Relaxed surfaces of In2Se2S (I41md)

Miller indices refer to the conventional cell with roughly a = 7.5 Å, c = 12.3 Å. A slab's termination, or an adsorbate's site, needn't be the most stable one. Unless it was free, the lattice is the bulk crystal's, which may come from another functional.

A (110) slab (12 In, 6 S and 12 Se atoms), relaxed in r2SCAN+rVV10 with the first 14 atoms held:
30
Lattice="7.9528 0 0 -1.0278 7.8862 0 0 0 30.2001" pbc="T T F"
In 4.801 0.944 12.418
Se 5.727 7.123 12.424
In 0.824 0.944 12.535
Se 1.75 7.123 12.529
S 4.624 2.923 13.788
Se 0.088 5.23 15.048
In 6.095 6.947 15.041
Se 0.602 1.287 15.153
In 6.609 3.004 15.159
S 4.111 6.866 16.412
Se 2.264 3.18 17.671
In 0.31 4.887 17.665
Se 6.241 3.18 17.776
In 4.287 4.887 17.783
Se 0.948 2.518 7.46
In 1.003 4.962 7.787
S 0.07 7.01 8.545
Se 3.479 5.16 8.877
In 2.446 2.807 9.613
Se 4.606 1.368 9.77
In 2.112 7.077 9.941
S 0.991 3.106 11.541
S 0.477 7.05 18.659
In 2.625 3.134 20.259
Se 4.092 5.311 20.43
In 1.932 6.75 20.587
Se 3.993 1.217 21.323
S 0.584 3.067 21.655
In 1.517 1.019 22.413
Se 0.434 6.461 22.74

A (101) slab (8 In, 4 S and 8 Se atoms), relaxed in r2SCAN+rVV10 with the first 7 atoms held:
20
Lattice="7.4212 0 0 -3.7106 7.0342 0 0 0 26.0611" pbc="T T F"
Se 3.711 1.765 10.937
Se -1.93 5.321 10.874
Se 1.93 5.321 10.874
In 0 4.72 12.586
S 0 2.476 13.475
Se 0 6.92 13.963
S 3.711 5.014 15.051
S 3.711 0.586 7.29
Se 3.711 2.812 7.47
S 0 1.827 8.821
In 1.926 3.057 9.543
In 5.495 3.057 9.543
In 0 6.645 9.586
In -1.778 6.255 15.823
In 1.778 6.255 15.823
In 0 2.618 15.914
Se 1.929 1.406 17.162
Se 5.492 1.406 17.162
Se 0 4.863 17.239
In 0 0.385 19.038

A (211) slab (16 In, 8 S and 16 Se atoms), relaxed in r2SCAN+rVV10 with the first 13 atoms held:
40
Lattice="7.9528 0 0 -2.4347 12.9409 0 0 0 27.9612" pbc="T T F"
S 2.19 10.269 11.654
In 7.123 1.367 12.074
Se 1.116 2.939 12.765
In -0.316 5.019 13.566
In -1.611 11.57 13.601
In 2.366 11.522 13.709
S 6.166 9.205 14.052
Se 2.778 0.187 14.3
Se 1.63 6.586 14.268
Se 6.755 0.145 14.396
S 5.652 4.537 14.851
In 0.198 8.575 15.272
Se 2.144 10.147 15.962
Se 5.055 4.842 7.799
In 3.396 2.137 7.865
Se 4.662 9.283 8.353
S 1.084 3.054 8.617
In 4.174 6.912 8.944
In 5.452 4.287 10.322
In 1.402 4.372 10.53
In 4.243 10.529 10.508
S 5.057 2.007 11.004
Se -1.88 12.247 10.987
Se -0.679 5.975 11.114
Se 3.432 5.919 11.22
In 1.885 6.143 16.892
In 0.647 12.169 16.911
S 0.992 3.867 17.005
In 6.525 5.031 17.045
S 0.928 0.449 17.427
Se 4.838 1.178 17.442
Se -0.361 7.396 17.595
In 2.601 2.401 18.21
Se 3.853 6.8 18.352
Se 4.653 4.621 18.818
S 0.58 11.141 19.351
In -1.407 12.684 19.809
In 4.701 0.055 19.858
Se 2.699 1.683 20.743
Se 4.382 12.31 21.119

A (310) slab (20 In, 10 S and 20 Se atoms), relaxed in r2SCAN+rVV10 with the first 21 atoms held:
50
Lattice="11.9517 0 0 -5.9759 11.7339 0 0 0 27.4048" pbc="T T F"
S 7.522 7.04 11.356
In -0.004 5.359 11.916
Se 2.591 5.351 11.919
In 2.984 11.121 11.864
Se 5.579 11.124 11.872
S -1.442 3.52 12.529
In -0.004 1.681 13.142
Se 2.591 1.69 13.139
In -2.992 7.653 13.194
Se -0.397 7.651 13.186
S 7.522 0 13.702
In 2.984 4.081 14.21
Se 5.579 4.083 14.219
Se -3.385 10.044 14.266
In 5.972 10.053 14.263
S 4.534 8.214 14.876
In 8.96 0.613 15.541
Se 11.555 0.61 15.533
In 5.972 6.375 15.489
Se 8.567 6.383 15.486
S 1.546 4.694 16.049
In 2.374 0.897 7.42
Se 5.309 1.507 7.368
Se 8.001 4.967 7.713
In 6.932 2.964 8.803
S 1.293 2.347 9.302
Se -0.432 6.34 9.493
In 5.711 0.302 9.629
Se 8.307 0.688 9.601
In -2.978 6.123 9.689
S -1.662 10.244 10.389
In 3.014 2.97 10.754
In 0.124 8.669 10.767
Se 2.625 8.811 10.825
Se 5.543 2.64 11.062
In -2.996 8.777 16.474
In 5.675 3.065 16.622
Se -0.374 9.005 16.695
S 4.106 1.341 17.203
Se 8.212 2.558 17.273
In 2.939 5.903 17.536
Se 5.447 5.386 17.927
In -0.418 11.321 17.936
Se 8.143 0.28 18.1
S -4.463 9.603 18.262
In 0.108 7.987 19.137
Se 2.558 7.52 19.402
In -2.809 8.875 19.785
S -1.845 6.686 19.853
Se -0.708 10.313 20.377
